Relaxed surfaces of La2B4O9 (P-1)

Miller indices refer to the conventional cell with roughly a = 6.3 Å, b = 6.7 Å, c = 7.7 Å, alpha = 101.8°, beta = 96.6°, gamma = 102.6°. A slab's termination, or an adsorbate's site, needn't be the most stable one. Unless it was free, the lattice is the bulk crystal's, which may come from another functional.

A (10-1) slab (16 B, 8 La and 36 O atoms), relaxed in r2SCAN:
60
Lattice="6.7217 0 0 -2.9488 8.9337 0 0 0 25.6636" pbc="T T F"
O 3.497 3.638 7.883
B 2.583 4.663 8.147
O -0.317 2.445 8.191
O 1.236 4.346 8.381
O 3.098 5.89 8.375
B 5.674 1.409 8.758
O 4.276 1.508 8.905
B 0.832 3.009 8.938
O 1.997 2.154 9.022
B 3.371 2.667 8.953
La -1.253 5.174 9.003
O -0.027 7.096 9.178
O 6.231 0.371 9.457
La 1.902 0.01 10.138
O 3.787 3.437 10.209
O 0.158 3.296 10.26
La 2.006 6.796 10.346
O 4.544 6.574 10.929
O 1.951 4.534 11.35
O -0.267 5.292 11.408
La 5.201 1.763 11.538
B 2.995 3.559 11.452
B 0.591 4.061 11.462
O 0.925 8.548 11.584
O 2.524 2.218 11.81
B -1.343 6.043 11.878
O 0.652 0.785 12.108
O 4.051 3.91 12.46
O 0.407 3.172 12.614
B 1.36 1.972 12.658
O 2.158 7.108 13.049
B 1.205 8.308 13.006
O -1.487 6.37 13.203
O 4.861 0.561 13.555
B 3.907 4.237 13.785
O 0.04 8.062 13.853
O 1.639 1.732 14.079
La -2.637 8.517 14.126
B 1.973 6.219 14.202
B -0.431 6.721 14.212
O 2.831 4.988 14.256
O 0.613 5.746 14.313
O 4.742 3.705 14.735
La 0.559 3.484 15.317
O 2.406 6.984 15.403
La 3.611 1.336 15.526
O -1.223 6.843 15.455
O 6.003 0.975 16.207
O 2.591 3.184 16.486
O 0.567 8.126 16.641
La 3.817 5.106 16.661
B 1.733 7.271 16.726
B -0.807 7.613 16.71
O -1.712 8.772 16.759
B 3.612 8.871 16.905
O -0.534 4.389 17.289
O 1.328 5.933 17.282
B -0.019 5.616 17.516
O 2.881 7.835 17.473
O -0.933 6.642 17.781

A (110) slab (24 B, 12 La and 54 O atoms), relaxed in r2SCAN:
90
Lattice="7.7073 0 0 0.6372 10.1833 0 0 0 27.5922" pbc="T T F"
O 5.768 7.575 8.17
O 6.244 9.93 8.153
O 2.114 1.842 8.301
B 5.296 8.859 8.318
O 0.296 0.3 8.351
B 0.83 1.6 8.531
B 7.562 9.676 8.5
O 4.086 9.195 8.761
O 7.413 6.03 9.025
O 7.852 8.427 9.017
O 7.703 2.581 9.059
B 6.903 7.314 9.115
La 4.994 5.363 9.473
O 2.937 6.239 9.52
La 3.879 1.298 9.701
La 1.299 4.668 10.224
La 2.296 8.344 10.182
O 3.524 3.604 10.294
B 7.194 2.386 10.439
O 6.266 1.293 10.509
O 6.152 7.327 10.504
O 6.562 3.694 10.715
O 2.288 0.342 11.164
B 5.475 8.239 11.259
O 5.873 9.572 11.324
O 0.627 2.187 11.363
B 6.367 0.346 11.584
B 3.781 3.691 11.75
O 0.648 9.985 11.69
B 1.101 0.88 11.844
O 4.88 4.793 11.942
O 1.333 6.766 11.863
O 4.29 7.945 11.88
B 6.237 4.244 12.052
O 4.288 2.367 12.159
O 7.387 5.182 12.325
B 7.826 6.499 12.422
O 2.616 4.156 12.48
O 6.017 0.892 12.932
B 5.366 2.205 13.138
O 6.301 3.281 13.117
O 7.155 7.464 13.126
O 1.422 0.998 13.289
La 4.248 10.123 13.306
La 3.333 6.222 13.578
La 0.834 3.263 14.014
O 2.745 8.487 14.303
La 8.263 9.546 14.286
O 4.719 2.021 14.466
O 5.573 6.204 14.475
B 6.508 7.28 14.454
O 5.856 8.592 14.66
O 1.551 5.329 15.113
B 4.048 2.986 15.17
O 4.487 4.303 15.267
O 7.586 7.118 15.433
B 5.637 5.241 15.54
O 7.584 1.539 15.712
O 2.833 2.719 15.729
O 6.994 4.692 15.65
B 3.066 8.605 15.748
B 0.385 5.793 15.842
O 4.155 9.684 15.902
B 5.507 9.139 16.008
O 3.539 7.298 16.229
B 6.399 1.246 16.333
O 6.638 10.096 16.269
O 1.879 9.143 16.428
O 5.312 5.791 16.878
O 5.722 2.158 17.088
O 5.608 8.192 17.083
B 4.68 7.099 17.153
O 0.643 5.881 17.298
La 1.871 1.141 17.41
La 2.867 4.816 17.368
La 7.994 8.187 17.892
O 1.229 3.246 18.072
La 6.88 4.122 18.119
B 4.971 2.171 18.478
O 4.171 6.904 18.533
O 4.022 1.058 18.575
O 4.461 3.454 18.567
O 0.081 0.29 18.832
B 3.336 7.884 19.061
B 4.949 9.992 19.092
O 3.87 9.185 19.241
B 6.578 0.625 19.274
O 2.053 7.643 19.291
O 6.106 1.91 19.422
O 6.267 9.738 19.439

A (010) slab (16 B, 8 La and 36 O atoms), relaxed in r2SCAN:
60
Lattice="6.3477 0 0 0.8814 7.6567 0 0 0 27.646" pbc="T T F"
O 3.244 5.245 7.953
La 0.798 5.601 8.258
O 4.88 6.959 8.37
B 3.617 6.44 8.49
O 6.031 3.688 8.675
O 5.986 0.382 8.859
O 1.43 1.999 9.191
O 2.62 7.099 9.215
B 0.919 0.696 9.542
B 5.652 7.584 9.515
La 3.804 3.267 9.551
B 0.601 3.138 9.691
O 1.574 4.224 10.075
O 4.045 0.933 10.221
O 6.004 6.444 10.41
O 6.076 2.724 10.833
O 0.819 0.593 11.003
O 4.188 4.975 11.254
B 5.167 6.022 11.544
B 3.941 0.871 11.658
B 6.458 1.607 11.693
La 2.023 6.005 11.805
O 3.162 2.119 12.033
O 4.341 7.22 12.095
O 5.242 1.089 12.375
O 6.086 5.592 12.615
O 0.875 2.187 12.846
B 2.143 2.692 12.799
La 5.015 3.537 13.233
O 2.461 3.861 13.44
O 1.833 6.878 14.206
La 5.627 7.201 14.413
B 1.27 0.39 14.847
O 2.538 0.895 14.8
O 4.556 5.147 15.031
O 4.519 1.993 15.271
O 0.251 0.963 15.613
O 6.301 3.518 15.551
La 2.271 4.734 15.841
B 3.302 1.475 15.953
B 5.82 2.211 15.988
B 5.475 4.717 16.102
O 6.454 5.763 16.392
O 2.593 2.489 16.643
O 3.684 0.358 16.813
O 4.638 4.295 17.236
O 5.716 2.149 17.425
O 2.72 6.515 17.571
B 3.694 7.6 17.955
B 2.494 2.386 18.104
B 4.99 3.155 18.131
La 6.838 7.472 18.095
O 1.674 3.64 18.431
O 1.982 1.083 18.455
O 3.775 2.7 18.787
O 4.611 7.05 18.971
B 0.677 4.298 19.156
O 5.762 3.78 19.276
La 3.496 5.138 19.388
O 1.05 5.494 19.693

A (100) slab (16 B, 8 La and 36 O atoms), relaxed in r2SCAN:
60
Lattice="6.7217 0 0 -1.5629 7.5471 0 0 0 27.7686" pbc="T T F"
O 4.835 5.058 8.318
B 4.19 6.241 8.472
O 2.783 6.168 8.587
La 0.365 4.212 8.719
O 4.875 7.415 8.787
O 0.476 6.538 9.095
O 2.218 2.907 9.182
O 3.542 0.847 9.291
B 1.837 6.987 9.414
B -0.663 7.217 9.714
B 2.523 1.716 9.947
O 1.287 0.933 10.307
O 5.812 3.294 10.431
La 3.629 4.374 10.541
O 5.372 6.384 10.783
O 2.229 6.578 10.849
La 5.439 0.996 11.046
O 0.928 4.591 11.125
O 3.199 2.146 11.252
B -0.204 3.794 11.662
B 1.451 5.788 11.815
B -0.958 6.136 12.183
O 5.554 4.7 12.421
O 0.133 2.684 12.517
O 0.409 6.519 12.458
O 2.493 5.297 12.759
O 4.937 7.125 12.977
La 2.086 1.279 13.18
O 4.628 0.893 13.485
B 3.865 7.385 13.834
B 2.295 4.625 13.935
O 3.094 3.569 14.283
La 5.637 3.183 14.588
O 1.223 4.884 14.792
O 3.667 6.712 15.01
O 0.868 1.779 15.252
O -0.971 5.49 15.311
O 0.606 7.31 15.347
B 0.396 5.873 15.586
B 4.708 6.221 15.953
B 1.205 0.668 16.107
O 4.524 2.316 16.517
O -1.49 7.418 16.643
La 2.284 3.466 16.722
O 3.931 5.431 16.92
O 0.788 5.626 16.985
La 4.094 0.088 17.228
O 1.911 1.169 17.337
O -0.286 3.529 17.461
B 5.199 2.746 17.822
B 0.101 4.792 18.055
B 4.323 5.023 18.354
O 4.181 3.615 18.477
O 5.505 1.555 18.587
O -1.038 5.472 18.673
La 0.636 0.25 19.049
O 1.285 4.594 18.982
O 3.377 5.841 19.182
B 1.97 5.769 19.297
O 1.325 6.951 19.45
